Relaxed structures: In0.5Al0.5P/In0.3125Al0.6875P on In0.25Ga0.75As(001)

Each layer is strained to the substrate's lattice, and an alloy is one quasirandom cell.

A superlattice of the two layers (Al27In21P48), relaxed in r2SCAN:
96
Lattice="8.1459 0 0 0 8.1459 0 0 0 32.9088" pbc="T T T"
Al 0.004 4.105 0.671
Al 4.067 4.104 0.681
Al 4.067 8.113 0.689
In 8.143 8.108 0.673
P 2.035 4.096 1.928
P 6.108 4.168 1.959
P 2.143 8.132 2.041
P 5.995 8.052 2.074
In 6.074 2.072 3.438
Al 6.077 6.076 3.411
In 2.075 2.076 3.459
In 2.073 6.076 3.491
P 8.018 6.107 4.77
P 8.141 2.035 4.888
P 4.209 5.993 4.888
P 4.082 2.144 5.005
Al 4.112 4.105 6.328
In 8.101 4.108 6.327
In 4.115 8.108 6.327
In 8.1 8.107 6.325
P 2.143 4.19 7.656
P 5.995 4.074 7.782
P 2.034 8.037 7.769
P 6.108 0.001 7.894
In 2.073 2.073 9.093
Al 6.078 2.068 9.103
Al 2.068 6.079 9.084
Al 6.078 6.08 9.096
P 8.144 5.997 10.313
P 8.035 2.143 10.425
P 4.075 6.11 10.423
P 4.19 2.035 10.535
Al 4.108 4.104 11.748
Al 8.107 4.105 11.744
Al 4.109 8.114 11.763
In 8.101 8.109 11.759
P 2.037 4.067 12.937
P 2.145 0.009 13.062
P 6.104 4.192 13.084
P 5.988 8.034 13.207
In 2.078 2.081 14.513
In 6.07 2.078 14.531
In 2.074 6.069 14.483
Al 6.07 6.073 14.551
P 8.07 6.103 15.835
P 0.009 2.039 15.954
P 4.144 5.983 15.969
P 4.066 2.155 16.087
In 0.011 4.109 17.397
Al 4.065 4.106 17.431
In 0.014 8.107 17.383
In 4.061 8.109 17.391
P 6.019 4.173 18.779
P 2.128 4.09 18.854
P 6.113 8.05 18.85
P 2.035 8.134 18.926
Al 2.05 2.051 20.17
In 6.098 2.055 20.184
Al 2.051 6.098 20.183
Al 6.097 6.096 20.157
P 8.13 6.097 21.445
P 4.091 6.11 21.466
P 0.103 2.043 21.554
P 3.969 2.036 21.576
Al 0 4.101 22.776
Al 4.074 4.103 22.78
Al 0 8.114 22.781
Al 4.074 8.115 22.784
P 2.036 4.184 24.011
P 2.046 8.036 24.034
P 6.098 0.001 24.094
P 6.11 4.07 24.072
In 2.054 2.05 25.391
Al 6.095 2.05 25.396
Al 2.049 6.096 25.387
Al 6.096 6.095 25.382
P 0.01 6.11 26.615
P 8.045 2.033 26.732
P 4.062 6.017 26.689
P 4.176 2.127 26.805
Al 4.075 4.106 28.129
In 0.007 4.108 28.168
In 0.008 8.108 28.175
In 4.071 8.111 28.163
P 5.992 4.196 29.511
P 2.16 4.069 29.573
P 6.109 8.033 29.645
P 2.043 0.007 29.703
Al 2.078 2.072 30.941
In 6.075 2.079 30.917
Al 2.073 6.077 30.907
Al 6.073 6.074 30.939
P 0.008 5.99 32.14
P 0.09 2.148 32.253
P 4.064 6.107 32.261
P 3.988 2.038 32.372
